Relaxed structures: amorphous Hf64Y36 oxide

A learned potential made each cell by melting and quenching, and DFT then relaxed it at 0 K.

A cell of the glass, with its volume free (Hf22O62Y12), relaxed in r2SCAN+rVV10:
96
Lattice="10.7767 0 0 0 10.7767 0 0 0 10.7767" pbc="T T T"
O 9.254 8.867 0.007
O 8.856 0.764 0.223
O 10.738 3.262 0.42
Hf 9.093 6.871 0.58
O 6.98 7.138 0.663
Hf 2.786 7.759 1.01
O 8.106 4.953 1.109
Hf 10.334 10.308 1.06
O 10.706 5.76 1.184
O 3.917 9.504 1.313
O 1.189 9.056 1.481
Y 7.106 1.719 1.613
O 3.419 1.836 1.69
Hf 1.798 3.015 1.712
Hf 6.116 5.317 1.696
O 5.491 3.459 1.86
Y 5.953 8.727 1.889
O 0.692 1.177 1.953
Hf 9.715 4.228 2.105
O 4.559 6.731 2.208
O 9.269 7.572 2.5
O 6.908 10.544 2.453
Y 2.527 10.76 2.587
O 1.981 7.045 2.702
O 8.676 2.603 2.847
O 2.912 4.293 2.876
O 10.134 10.02 3.081
O 0.447 3.516 3.314
Hf 0.378 8.246 3.31
O 6.875 5.621 3.559
Y 4.112 2.674 3.934
Hf 3.397 6.042 3.866
O 4.303 10.604 3.92
Y 10.333 1.237 4.018
O 6.203 1.946 3.983
O 9.319 5.146 3.972
Hf 8.259 7.017 4.218
O 6.848 8.531 4.184
O 1.989 1.482 4.328
O 1.81 9.315 4.318
Hf 6.511 10.724 4.403
Y 7.537 3.564 4.719
O 4.484 4.735 4.985
O 1.625 5.959 4.992
O 10.196 7.654 4.978
O 8.259 0.49 5.196
Hf 0.112 4.42 5.198
O 4.121 7.679 5.162
Hf 3.424 9.573 5.499
O 9.561 2.917 5.579
O 5.47 10.133 6.075
O 0.039 0.689 6.197
O 3.864 2.368 6.158
O 7.731 6.782 6.157
O 1.597 3.695 6.316
Hf 1.812 1.717 6.389
Hf 0.848 7.138 6.466
Y 5.925 7.999 6.505
O 7.063 2.71 6.704
O 10.231 5.617 6.776
O 2.883 0.102 7.015
Hf 8.81 1.351 6.963
Y 3.662 4.47 6.993
O 2.257 8.448 7.05
Y 5.037 1.156 7.543
O 10.415 8.219 7.72
Hf 8.919 6.823 7.849
O 1.997 5.947 7.865
O 4.812 6.42 7.915
O 7.152 0.497 8.112
O 4.709 9.035 8.268
Y 0.943 10.078 8.264
O 1.103 1.88 8.383
O 9.606 0.133 8.488
O 9.139 2.76 8.537
O 4.776 3.323 8.551
O 7.458 8.212 8.598
O 7.474 5.596 8.655
Hf 3.155 7.474 8.667
Y 7.089 3.507 8.782
Hf 7.955 10.079 9.523
O 9.825 6.26 9.581
Hf 6.069 6.721 9.569
O 4.14 1.06 9.69
Hf 10.424 1.794 9.733
O 2.462 9.103 9.736
Y 0.863 5.053 9.858
Hf 4.346 9.917 10.042
O 0.66 0.13 10.306
O 2.186 6.602 10.331
O 4.481 7.665 10.429
O 6.428 2.317 10.456
O 5.482 5.004 10.485
Hf 4.485 2.946 10.594
O 6.299 9.896 10.672
O 2.567 3.757 10.753
